Relaxed structures from a DFT study of Y in place of Hf paired with a vacancy of O at the 180° domain wall on (010) in polar orthorhombic (Pca21) Hf0.5Zr0.5O2

They can include metastable forms and reference structures, such as a clean host or a free molecule. Learned potentials proposed many of the starting structures, and made any amorphous part.

The defect with the wall at one place (Hf27O111YZr28, charge +1), relaxed in r2SCAN+rVV10:
167
Lattice="5.0629 5.2509 0 -5.0629 5.2509 0 0.001 0.0001 35.2089" pbc="T T T"
O -1.223 1.372 0.226
O -3.77 6.502 0.228
O 1.293 6.502 0.228
O -1.223 6.623 0.225
Hf 0.072 2.801 1.141
Zr -2.461 5.072 1.145
Zr 2.602 5.071 1.145
Hf 0.071 8.053 1.141
O -3.114 3.269 2.104
O 1.949 3.268 2.103
O -0.573 4.553 2.132
O -0.574 9.804 2.133
O -0.552 1.932 2.88
O -3.096 5.891 2.905
O 1.967 5.891 2.905
O -0.552 7.183 2.88
Hf 0.1 0.169 3.835
Hf 0.099 5.42 3.835
Zr -2.432 7.699 3.826
Zr 2.631 7.699 3.826
O -1.167 3.856 4.812
O -3.714 4.006 4.813
O 1.349 4.005 4.81
O -1.166 9.107 4.814
O -1.154 1.224 5.226
O -1.153 6.477 5.225
O -3.7 6.637 5.228
O 1.363 6.638 5.226
Hf 0.094 2.788 6.157
Zr -2.434 5.078 6.162
Zr 2.624 5.077 6.16
Hf 0.095 8.038 6.155
O -3.135 3.292 7.16
O 1.93 3.289 7.159
O -0.586 4.529 7.18
O -0.598 9.77 7.19
O -0.57 1.911 7.884
O -3.109 5.907 7.911
O 1.953 5.903 7.908
O -0.568 7.162 7.886
Hf 0.112 0.161 8.846
Zr -2.409 7.706 8.838
Zr 2.643 7.699 8.841
Hf 0.115 5.411 8.851
O -1.157 3.845 9.843
O -3.709 4.019 9.851
O 1.366 4.015 9.854
O -1.145 9.091 9.88
O -3.673 6.647 10.243
O 1.383 6.65 10.242
O -1.127 1.2 10.251
O -1.126 6.463 10.256
Hf 0.116 2.773 11.169
Zr -2.43 5.087 11.174
Zr 2.641 5.071 11.2
Hf 0.113 8.027 11.191
O -3.142 3.318 12.188
O 1.912 3.294 12.223
O -0.631 4.491 12.216
O -0.651 9.715 12.338
O -0.554 1.881 12.879
O -3.088 5.942 12.941
O 1.92 5.932 12.89
O -0.562 7.163 12.929
Zr -2.351 2.462 13.82
Hf 0.109 5.37 13.831
Hf -4.882 5.41 13.907
Zr -2.364 7.721 13.898
O 1.404 4.049 14.849
O -1.106 3.777 14.913
O -3.658 3.99 14.88
O -1.096 6.392 15.239
O 3.944 6.39 15.232
O 1.421 6.636 15.197
O -3.648 6.687 15.274
O -1.104 9.077 15.276
Zr 2.52 5.154 16.19
Hf 0.216 7.854 16.234
Hf 0.138 2.779 16.286
Zr -2.404 5.086 16.264
O 1.918 3.438 17.285
O -0.627 4.516 17.282
O 1.657 8.768 17.381
O -0.787 1.776 17.768
O -3.067 6.069 17.886
O 1.782 6.059 17.855
O -0.634 7.293 17.941
Y -4.881 5.407 19.018
Hf 0.071 5.433 18.995
Zr -2.45 7.74 19.009
Zr 2.61 7.722 19.021
O -1.12 3.858 19.901
O 1.362 4.069 19.93
O -3.616 3.969 20.045
O -1.166 9.083 19.955
O -1.163 6.48 20.322
O 1.337 6.636 20.312
O -1.21 1.322 20.38
O -3.684 6.669 20.375
Hf 0.099 2.804 21.342
Zr 2.643 5.096 21.345
Hf 0.111 8.051 21.347
Zr -2.403 5.077 21.378
O -3.101 3.27 22.321
O 1.968 3.287 22.269
O -0.552 4.562 22.292
O -0.544 9.825 22.28
O -0.588 7.173 23.03
O -0.561 1.938 23.053
O -3.117 5.902 23.075
O 1.941 5.907 23.061
Hf 0.075 0.18 24.039
Hf 0.075 5.435 24.044
Zr -2.466 7.708 24.029
Zr 2.608 7.702 24.051
O 3.84 4 24.945
O 1.293 3.884 24.951
O -1.22 4.006 24.954
O 1.294 9.132 24.962
O -1.19 1.251 25.41
O 1.321 1.374 25.4
O -1.195 6.513 25.4
O 1.32 6.62 25.401
Hf 0.032 2.807 26.344
Zr -2.501 5.078 26.349
Hf 0.029 8.058 26.344
Zr 2.566 5.071 26.35
O -1.852 3.268 27.276
O -4.393 4.564 27.31
O 0.673 4.563 27.308
O -1.851 8.519 27.277
O 0.665 1.934 28.059
O -1.853 5.9 28.083
O 3.207 5.899 28.085
O 0.665 7.184 28.058
Hf 0.015 0.174 29.04
Hf 0.016 5.425 29.038
Zr -2.515 7.704 29.033
Zr 2.547 7.704 29.03
O 1.274 3.866 29.983
O -1.242 4.007 29.979
O 3.821 4.006 29.979
O 1.274 9.117 29.983
O -1.241 1.381 30.409
O -3.787 6.492 30.406
O 1.276 6.492 30.405
O -1.241 6.632 30.408
Hf 0.015 2.799 31.355
Zr -2.516 5.077 31.361
Zr 2.547 5.077 31.361
Hf 0.016 8.05 31.355
O -1.856 3.271 32.304
O 0.663 4.559 32.329
O -1.856 8.522 32.304
O 0.663 9.81 32.329
O 0.671 1.935 33.082
O -1.851 5.892 33.11
O 3.212 5.892 33.11
O 0.671 7.186 33.082
Hf 0.03 0.178 34.049
Hf 0.03 5.429 34.05
Zr -2.5 7.697 34.042
Zr 2.563 7.697 34.043
O -1.194 3.879 34.983
O -3.742 3.995 34.986
O 1.321 3.995 34.985
O -1.194 9.131 34.983

The defect with the wall at one place (Hf27O111YZr28, charge +1), relaxed in r2SCAN+rVV10:
167
Lattice="5.0629 5.2509 0 -5.0629 5.2509 0 0.001 0.0001 35.2089" pbc="T T T"
O -1.226 1.363 0.224
O -3.775 6.494 0.23
O 1.287 6.494 0.23
O -1.226 6.614 0.224
Hf 0.066 2.798 1.14
Zr -2.467 5.068 1.148
Zr 2.596 5.067 1.149
Hf 0.066 8.048 1.14
O -3.121 3.268 2.1
O 1.942 3.268 2.1
O -0.577 4.555 2.128
O -0.577 9.806 2.128
O -0.563 1.938 2.877
O -3.103 5.895 2.904
O 1.959 5.896 2.903
O -0.563 7.189 2.878
Hf 0.087 0.178 3.832
Hf 0.086 5.429 3.832
Zr -2.444 7.707 3.828
Zr 2.618 7.707 3.827
O -1.181 3.872 4.806
O -3.727 4.018 4.804
O 1.338 4.019 4.804
O -1.181 9.122 4.808
O -1.169 1.24 5.218
O 1.347 1.401 5.223
O -1.168 6.491 5.222
O 1.347 6.65 5.222
Hf 0.077 2.807 6.148
Zr -2.453 5.096 6.16
Zr 2.611 5.097 6.157
Hf 0.08 8.057 6.152
O -3.147 3.31 7.146
O 1.907 3.317 7.153
O -0.604 4.549 7.178
O -0.607 9.798 7.176
O -0.59 1.937 7.87
O -3.127 5.93 7.904
O 1.932 5.932 7.904
O -0.585 7.189 7.88
Hf 0.089 0.191 8.841
Hf 0.099 5.44 8.84
Zr -2.441 7.736 8.833
Zr 2.626 7.729 8.836
O -1.172 3.875 9.846
O -3.727 4.042 9.835
O -1.188 9.127 9.844
O 1.35 4.061 9.863
O -1.158 1.239 10.22
O 1.361 1.444 10.236
O -1.15 6.497 10.235
O 1.367 6.683 10.255
Hf 0.082 2.827 11.178
Zr -2.437 5.124 11.163
Zr 2.617 5.135 11.196
Hf 0.072 8.063 11.163
O -3.216 3.366 12.199
O -0.646 9.775 12.205
O 1.842 3.382 12.271
O -0.636 4.55 12.257
O -0.652 1.915 12.826
O -3.113 5.976 12.865
O -0.575 7.166 12.912
O 1.924 5.931 12.98
Hf 0.156 0.198 13.802
Zr -2.445 2.545 13.83
Hf 0.129 5.429 13.917
Zr -2.365 7.784 13.86
O -1.159 3.851 14.887
O -1.114 9.176 14.884
O -3.676 4.162 14.963
O -1.118 1.246 15.139
O 1.354 1.546 15.106
O 1.356 4.133 15.252
O -1.146 6.483 15.277
O 1.369 6.848 15.274
Hf -0.005 2.691 16.199
Zr -2.431 5.183 16.29
Zr 2.684 5.361 16.273
Hf 0.003 8.084 16.282
O -0.734 4.352 17.321
O -3.553 3.709 17.479
O 3.694 4.054 17.45
O -1.074 1.68 17.619
O -3.422 6.62 17.584
O 1.671 5.955 17.912
O -0.722 6.957 17.897
Y -4.979 5.305 18.862
Hf 0.007 5.345 19.009
Zr 2.502 7.63 19.024
Zr -2.337 7.697 19.053
O 1.274 3.803 19.762
O -1.269 3.943 19.925
O 1.307 8.996 20.061
O -1.229 9.183 20.065
O -3.696 6.546 20.305
O -1.216 6.478 20.346
O 1.272 6.508 20.349
O 3.807 6.544 20.298
Hf 0.032 2.713 21.278
Zr 2.561 5.041 21.346
Zr -2.526 5.004 21.36
Hf 0.023 7.995 21.386
O 0.688 4.488 22.227
O -1.797 3.219 22.289
O -1.848 8.475 22.309
O 0.702 9.735 22.346
O 0.697 1.853 22.991
O -1.807 5.858 23.042
O 3.248 5.86 23.031
O 0.717 7.093 23.037
Hf 0.022 0.124 24.044
Hf 0.028 5.35 24.011
Zr -2.513 7.648 24.03
Zr 2.562 7.663 24.027
O 1.268 3.804 24.954
O -1.243 3.97 24.973
O 3.819 3.97 24.973
O 1.277 9.052 24.978
O -1.234 1.346 25.377
O -3.783 6.434 25.38
O 1.283 6.422 25.377
O -1.225 6.582 25.374
Hf 0.02 7.993 26.347
Hf 0.02 2.753 26.354
Zr -2.509 5.033 26.364
Zr 2.55 5.035 26.362
O -1.823 3.242 27.308
O 0.695 4.498 27.331
O -1.83 8.486 27.302
O 0.693 9.749 27.334
O 0.701 1.872 28.04
O 0.703 7.122 28.04
O -1.82 5.874 28.068
O 3.243 5.875 28.064
Hf 0.024 0.132 29.041
Hf 0.023 5.384 29.043
Zr -2.51 7.671 29.038
Zr 2.552 7.67 29.04
O 1.276 3.826 29.99
O -1.242 3.981 29.988
O 3.82 3.981 29.986
O 1.276 9.076 29.992
O -1.239 1.353 30.407
O -3.787 6.456 30.405
O 1.276 6.456 30.406
O -1.238 6.603 30.407
Hf 0.013 2.771 31.359
Zr -2.517 5.051 31.369
Zr 2.547 5.05 31.369
Hf 0.013 8.023 31.359
O -1.856 3.247 32.308
O 0.66 4.536 32.331
O -1.856 8.498 32.307
O 0.659 9.788 32.331
O 0.672 1.915 33.082
O -1.854 5.874 33.111
O 3.209 5.874 33.111
O 0.672 7.166 33.082
Zr -2.504 7.683 34.049
Zr 2.559 7.684 34.049
Hf 0.027 0.163 34.051
Hf 0.027 5.414 34.051
O -1.199 3.87 34.984
O -3.745 3.986 34.983
O 1.318 3.986 34.983
O -1.199 9.121 34.984
